Relaxed crystal structures

Ba2InO3F (P4/nmm), relaxed in HSE06:
{"group": "P4/nmm", "origin": 2, "cell": {"a": 4.171, "c": 13.95}, "sites": [["Ba", "2c", 0.25, 0.25, 0.1016], ["Ba", "2c", 0.25, 0.25, 0.3789], ["In", "2c", 0.25, 0.25, 0.7679], ["O", "2c", 0.25, 0.25, 0.9185], ["O", "4f", 0.75, 0.25, 0.258], ["F", "2c", 0.25, 0.25, 0.5722]]}

BaInH5 (Pna21), relaxed in HSE06:
{"group": "Pna2_1", "cell": {"a": 8.839, "b": 7.034, "c": 6.432}, "sites": [["Ba", "4a", 0.687, 0.152, 0.256], ["In", "4a", 0.038, 0.8519, 0.1873], ["H", "4a", 0.0208, 0.9018, 0.7954], ["H", "4a", 0.5743, 0.8688, 0.0104], ["H", "4a", 0.5814, 0.7722, 0.4294], ["H", "4a", 0.3379, 0.6579, 0.1136], ["H", "4a", 0.7091, 0.5158, 0.1023]]}

KBaInH6 (F-43m), relaxed in HSE06:
{"group": "F-43m", "cell": {"a": 8.171}, "sites": [["K", "4a", 0, 0, 0], ["Ba", "4b", 0.5, 0.5, 0.5], ["In", "4c", 0.25, 0.25, 0.25], ["H", "24g", 0.0127, 0.25, 0.25]]}

Ba2InSbO6 (Fm-3m), relaxed in HSE06:
{"group": "Fm-3m", "cell": {"a": 8.273}, "sites": [["Ba", "8c", 0.25, 0.25, 0.25], ["In", "4a", 0, 0, 0], ["Sb", "4b", 0.5, 0.5, 0.5], ["O", "24e", 0.2603, 0, 0]]}

BaInGaS4 (I-4), relaxed in HSE06:
{"group": "I-4", "cell": {"a": 6.857, "c": 8.193}, "sites": [["Ba", "2a", 0, 0, 0], ["Ga", "2b", 0, 0, 0.5], ["In", "2c", 0, 0.5, 0.25], ["S", "8g", 0.2905, 0.3182, 0.1539]]}

BaSrInSbO6 (R3), relaxed in HSE06:
{"group": "R3", "cell": {"a": 5.811, "c": 14.132}, "sites": [["In", "3a", 0, 0, 0], ["Sb", "3a", 0, 0, 0.4996], ["Ba", "3a", 0, 0, 0.2499], ["Sr", "3a", 0, 0, 0.7487], ["O", "9b", 0.6512, 0.7718, 0.086], ["O", "9b", 0.3482, 0.2106, 0.9136]]}

BaSrInSbO6 (P21), relaxed in HSE06:
{"group": "P2_1", "cell": {"a": 5.815, "b": 5.791, "c": 8.177, "beta": 89.88}, "sites": [["In", "2a", 0.2517, 0, 0.7528], ["Sb", "2a", 0.7516, 0.4994, 0.7551], ["Sr", "2a", 0.7503, 0.0129, -0.0003], ["Ba", "2a", 0.7546, 0.9928, 0.5003], ["O", "2a", 0.8107, 0.4908, 0.9915], ["O", "2a", 0.7075, 0.501, 0.5128], ["O", "2a", 0.4983, 0.2731, 0.7847], ["O", "2a", 0.004, 0.7259, 0.731], ["O", "2a", 0.9757, 0.2443, 0.7301], ["O", "2a", 0.5263, 0.7531, 0.7852]]}

Ba2InAsO6 (Fm-3m), relaxed in r2SCAN:
{"group": "Fm-3m", "cell": {"a": 8.075}, "sites": [["Ba", "8c", 0.25, 0.25, 0.25], ["In", "4a", 0, 0, 0], ["As", "4b", 0.5, 0.5, 0.5], ["O", "24e", 0.2689, 0, 0]]}

Ba2InHO3 (P4/nmm), relaxed in HSE06:
{"group": "P4/nmm", "origin": 2, "cell": {"a": 4.206, "c": 13.897}, "sites": [["Ba", "2c", 0.25, 0.25, 0.1009], ["Ba", "2c", 0.25, 0.25, 0.3741], ["In", "2c", 0.25, 0.25, 0.7667], ["O", "2c", 0.25, 0.25, 0.918], ["O", "4f", 0.75, 0.25, 0.2564], ["H", "2c", 0.25, 0.25, 0.5817]]}

BaCaInSbO6 (P21), relaxed in HSE06:
{"group": "P2_1", "cell": {"a": 5.71, "b": 5.767, "c": 8.155, "beta": 89.92}, "sites": [["In", "2a", 0.2529, 0, 0.7575], ["Sb", "2a", 0.7549, 0.4972, 0.7605], ["Ca", "2a", 0.7494, 0.0434, 0.0014], ["Ba", "2a", 0.7576, 0.9764, 0.5007], ["O", "2a", 0.8387, 0.4631, 0.9926], ["O", "2a", 0.7026, 0.5011, 0.516], ["O", "2a", 0.478, 0.2936, 0.8005], ["O", "2a", 0.0302, 0.6999, 0.7318], ["O", "2a", 0.9548, 0.2195, 0.7277], ["O", "2a", 0.5512, 0.7713, 0.8026]]}

Ba2SrCaIn2Sb2O12 (P1), relaxed in HSE06:
{"group": "P1", "cell": {"a": 5.766, "b": 5.78, "c": 8.167, "alpha": 89.89, "beta": 89.88, "gamma": 89.95}, "sites": [["In", "1a", 0.252, 0, 0.755], ["In", "1a", 0.7476, 0.5055, 0.2451], ["Sb", "1a", 0.7531, 0.5012, 0.7569], ["Sb", "1a", 0.2471, 1.0007, 0.2419], ["Ca", "1a", 0.749, 0.0437, 0.0005], ["Sr", "1a", 0.2498, 0.5226, 0.9996], ["Ba", "1a", 0.7548, 0.9892, 0.5003], ["Ba", "1a", 0.2429, 0.4842, 0.4994], ["O", "1a", 0.8141, 0.4622, 0.9918], ["O", "1a", 0.1661, 0.9946, 0.0079], ["O", "1a", 0.7044, 0.5111, 0.5138], ["O", "1a", 0.2949, -0.0035, 0.4854], ["O", "1a", 0.4883, 0.2841, 0.7852], ["O", "1a", 0.5174, 0.7929, 0.2009], ["O", "1a", 0.0218, 0.7099, 0.7342], ["O", "1a", 0.9844, 0.217, 0.2723], ["O", "1a", 0.9648, 0.2335, 0.7255], ["O", "1a", 0.0389, 0.7312, 0.2683], ["O", "1a", 0.5466, 0.7711, 0.7979], ["O", "1a", 0.465, 0.263, 0.2107]]}
